Relaxed structures: GeS on MoSi2N4

In the stack, the two sheets are strained by up to about 3% to share a cell.

The stack (Ge12Mo12N48S12Si24), relaxed in r2SCAN+rVV10:
108
Lattice="8.9406 0 0 0 10.3117 0 0 0 26.8727" pbc="T T F"
N 1.49 0.859 7.052
N 4.47 0.859 7.052
N 7.45 0.859 7.051
N 0 3.437 7.052
N 2.98 3.437 7.052
N 5.96 3.437 7.052
N 1.49 6.015 7.052
N 4.47 6.015 7.052
N 7.45 6.015 7.052
N 0 8.593 7.052
N 2.98 8.593 7.052
N 5.96 8.593 7.052
Si 0 1.718 7.515
Si 2.98 1.718 7.515
Si 5.96 1.718 7.515
Si 1.49 4.296 7.516
Si 4.47 4.296 7.516
Si 7.45 4.296 7.516
Si 0 6.874 7.516
Si 2.98 6.874 7.515
Si 5.96 6.874 7.515
Si 1.49 9.452 7.517
Si 4.47 9.452 7.517
Si 7.45 9.452 7.517
N 0 1.716 9.255
N 2.98 1.716 9.256
N 5.96 1.716 9.255
N 1.49 4.295 9.256
N 4.47 4.295 9.256
N 7.45 4.295 9.256
N 0 6.873 9.256
N 2.98 6.873 9.256
N 5.96 6.873 9.256
N 1.49 9.45 9.257
N 4.47 9.451 9.257
N 7.45 9.45 9.257
Mo 1.49 2.576 10.479
Mo 4.47 2.576 10.48
Mo 7.451 2.576 10.479
Mo 0 5.155 10.48
Mo 2.981 5.154 10.48
Mo 5.96 5.154 10.48
Mo 1.49 7.731 10.481
Mo 4.47 7.732 10.481
Mo 7.451 7.732 10.481
Mo 0 10.309 10.481
Mo 2.98 10.31 10.481
Mo 5.961 10.31 10.481
N 0 1.715 11.704
N 2.979 1.717 11.705
N 5.962 1.718 11.703
N 1.491 4.296 11.702
N 4.471 4.293 11.707
N 7.45 4.295 11.704
N 0 6.873 11.708
N 2.981 6.872 11.706
N 5.96 6.873 11.705
N 1.491 9.451 11.705
N 4.471 9.451 11.706
N 7.45 9.45 11.708
Si 2.98 1.72 13.447
Si 5.963 1.719 13.442
Si 8.939 1.716 13.444
Si 1.491 4.296 13.44
Si 4.469 4.295 13.448
Si 7.451 4.298 13.444
Si 2.982 6.874 13.447
Si 5.961 6.873 13.444
Si 1.491 9.451 13.443
Si 4.469 9.452 13.447
Si 7.451 9.452 13.45
Si 8.94 6.875 13.451
N 1.49 0.859 13.909
N 4.472 0.863 13.902
N 7.449 0.859 13.908
N 0.001 3.436 13.897
N 2.977 3.438 13.908
N 5.963 3.437 13.908
N 1.491 6.015 13.909
N 4.471 6.013 13.906
N 7.449 6.016 13.907
N 0.002 8.595 13.909
N 2.98 8.593 13.906
N 5.959 8.593 13.909
Ge 0.608 0.178 17.255
Ge 5.086 0.161 17.268
Ge 0.615 3.614 17.276
Ge 5.076 3.613 17.253
Ge 0.613 7.042 17.252
Ge 5.085 7.057 17.264
S 2.247 1.889 17.529
S 6.705 1.892 17.522
S 2.251 5.329 17.534
S 6.707 5.325 17.529
S 2.233 8.765 17.531
S 6.729 8.763 17.541
S 0.004 0.177 19.591
S 4.475 0.171 19.599
S 0.005 3.611 19.606
S 4.474 3.609 19.59
S 0.005 7.043 19.585
S 4.476 7.051 19.594
Ge 2.85 1.893 19.867
Ge 7.318 1.894 19.866
Ge 2.851 5.331 19.869
Ge 7.319 5.331 19.869
Ge 2.848 8.768 19.87
Ge 7.324 8.767 19.871
